Relaxed structures: Pm-3m Cu3Au(111) on P63/mmc Nb4AlC3(0001)

1 cell of Cu3Au(111) on 3 of Nb4AlC3(0001), with [1-10] along [1-100]; the film is strained by +3.1% and +3.1% in the plane and −2.3% along its normal. The learned potential PET-MAD placed the film on the substrate, for up to three pairs of terminations. DFT then relaxed up to 6 Å on each side of the interface, with the rest of the substrate held and the rest of the film rigid, and the same atoms of each slab alone.

The interface (3 Al, 6 Au, 9 C, 18 Cu and 12 Nb atoms), relaxed in r2SCAN+rVV10:
48
Lattice="0 5.4305 0 -4.7029 -2.7152 0 0 0 35.84" pbc="T T F"
Al -4.698 0.902 6.618
Al -1.562 0.902 6.618
Al -3.13 3.617 6.618
Nb -3.138 0.001 8.825
Nb -0.002 0.001 8.825
Nb -1.57 2.716 8.825
C -1.57 -0.905 10.001
C -3.137 1.81 10.001
C -0.002 1.81 10.001
Nb -3.138 -1.81 11.301
Nb -1.57 0.906 11.301
Nb -0.002 3.621 11.301
C -3.135 0 12.618
C -0.001 0 12.62
C -1.568 2.713 12.622
Nb -4.696 -0.903 13.968
Nb -3.138 1.814 13.955
Nb -1.563 4.514 13.968
C -1.553 0.904 15.232
C -3.13 3.622 15.291
C -0.013 3.609 15.287
Nb -3.113 0.044 16.407
Nb -0.012 -0.006 16.427
Nb -1.594 2.671 16.455
Cu -1.443 0.56 18.66
Cu -3.579 1.775 18.677
Au -3.782 -1.033 18.76
Cu -1.14 3.561 18.865
Cu -4.536 -2.339 20.834
Au -2.082 1.908 20.815
Cu -2.189 -0.815 20.867
Cu -4.394 0.453 20.866
Cu -2.88 0.529 22.946
Cu -0.541 1.829 22.928
Cu -2.924 3.206 22.926
Au -0.567 4.535 22.939
Au -3.682 -0.864 25.021
Cu -1.331 0.492 25.021
Cu -3.685 1.851 25.022
Cu -1.33 3.21 25.022
Cu -4.476 -2.239 27.099
Cu -2.093 -0.866 27.099
Cu -4.476 0.513 27.098
Au -2.113 1.85 27.108
Cu -2.946 0.409 29.129
Cu -0.455 1.852 29.13
Cu -2.944 3.289 29.13
Au -0.546 4.567 29.233

The slab of P63/mmc Nb4AlC3(0001) alone (3 Al, 9 C and 12 Nb atoms), relaxed in r2SCAN+rVV10:
24
Lattice="0 5.4305 0 -4.7029 -2.7152 0 0 0 23.04" pbc="T T F"
Al -4.698 0.902 6.614
Al -1.562 0.902 6.614
Al -3.13 3.617 6.614
Nb -3.138 0.001 8.822
Nb -0.002 0.001 8.822
Nb -1.57 2.716 8.822
C -1.57 -0.905 9.997
C -3.137 1.81 9.997
C -0.002 1.81 9.997
Nb -3.138 -1.81 11.297
Nb -1.57 0.906 11.297
Nb -0.002 3.621 11.297
C -3.138 0.001 12.616
C -0.003 0.001 12.616
C -1.571 2.716 12.616
Nb -1.569 -0.905 13.958
Nb -3.137 1.81 13.958
Nb -0.002 1.81 13.958
C -3.14 -1.808 15.28
C -1.573 0.907 15.28
C -0.005 3.622 15.28
Nb -3.143 0.003 16.404
Nb -0.008 0.003 16.404
Nb -1.575 2.719 16.404

The strained slab of Pm-3m Cu3Au(111) alone (6 Au and 18 Cu atoms), relaxed in r2SCAN+rVV10:
24
Lattice="0 5.4305 0 -4.7029 -2.7152 0 0 0 24" pbc="T T F"
Au -3.71 -0.906 6.759
Cu -1.315 3.243 6.845
Cu -1.314 0.371 6.85
Cu -3.802 1.808 6.85
Cu -4.487 -2.252 8.876
Cu -2.156 -0.907 8.879
Cu -4.488 0.439 8.879
Au -2.143 1.808 8.857
Cu -2.914 0.473 10.958
Cu -0.565 1.828 10.954
Cu -2.914 3.184 10.954
Au -0.562 4.545 10.954
Au -3.696 -0.885 13.041
Cu -1.346 0.471 13.041
Cu -3.7 1.83 13.042
Cu -1.344 3.189 13.042
Cu -4.49 -2.26 15.119
Cu -2.107 -0.887 15.12
Cu -4.49 0.492 15.118
Au -2.127 1.829 15.128
Cu -2.961 0.388 17.15
Cu -0.469 1.831 17.15
Cu -2.958 3.269 17.151
Au -0.561 4.546 17.253

The interface (3 Al, 6 Au, 9 C, 18 Cu and 12 Nb atoms), relaxed in r2SCAN+rVV10:
48
Lattice="0 5.4305 0 -4.7029 -2.7152 0 0 0 35.84" pbc="T T F"
Nb -3.133 -0.001 6.72
Nb -4.701 2.714 6.72
Nb -1.566 2.714 6.72
C -4.702 0.903 7.829
C -1.567 0.903 7.829
C -3.134 3.619 7.829
Nb -4.701 -0.904 9.203
Nb -1.566 -0.904 9.203
Nb -3.134 1.811 9.203
C -3.134 -0.003 10.499
C -4.702 2.713 10.499
C -1.567 2.713 10.499
Nb -4.696 0.899 11.838
Nb -1.563 0.901 11.838
Nb -3.127 3.616 11.838
C -4.7 -0.9 13.134
C -3.133 1.807 13.137
C -1.563 4.519 13.133
Nb -3.127 -0.008 14.332
Nb -0.003 0.005 14.311
Nb -1.563 2.713 14.337
Al -4.6 1.032 16.533
Al -1.536 0.864 16.59
Al -3.192 3.539 16.602
Cu -0.188 0.053 18.558
Cu -2.717 1.496 18.66
Au -0.341 2.7 18.709
Cu -2.486 -1.025 18.785
Cu -3.472 0.139 20.845
Cu -1.118 1.349 20.765
Au -3.38 2.87 20.781
Cu -0.993 4.149 20.818
Cu -4.209 -1.252 22.886
Au -1.845 0.08 22.892
Cu -4.161 1.506 22.902
Cu -1.809 2.801 22.873
Cu -2.604 -1.245 24.979
Cu -0.257 0.111 24.98
Cu -2.606 1.467 24.979
Au -0.254 2.826 24.979
Cu -3.367 0.11 27.057
Cu -1.047 1.451 27.057
Au -3.388 2.825 27.066
Cu -1.048 4.204 27.056
Cu -4.218 -1.166 29.088
Cu -4.221 1.385 29.087
Cu -1.729 2.827 29.087
Au -1.821 0.112 29.19

The slab of P63/mmc Nb4AlC3(0001) alone (3 Al, 9 C and 12 Nb atoms), relaxed in r2SCAN+rVV10:
24
Lattice="0 5.4305 0 -4.7029 -2.7152 0 0 0 23.04" pbc="T T F"
Nb -3.133 -0.001 6.617
Nb -4.701 2.714 6.617
Nb -1.566 2.714 6.617
C -4.702 0.903 7.726
C -1.567 0.903 7.726
C -3.134 3.619 7.726
Nb -4.701 -0.904 9.1
Nb -1.566 -0.904 9.1
Nb -3.134 1.811 9.1
C -3.134 -0.003 10.396
C -4.702 2.713 10.396
C -1.567 2.713 10.396
Nb -4.7 0.902 11.728
Nb -1.565 0.902 11.728
Nb -3.132 3.617 11.728
C -4.701 -0.908 13.024
C -3.134 1.808 13.024
C -1.566 4.523 13.024
Nb -3.133 -0.003 14.225
Nb -4.701 2.712 14.225
Nb -1.565 2.712 14.225
Al -3.137 -1.81 16.45
Al -1.569 0.905 16.45
Al -0.001 3.62 16.45
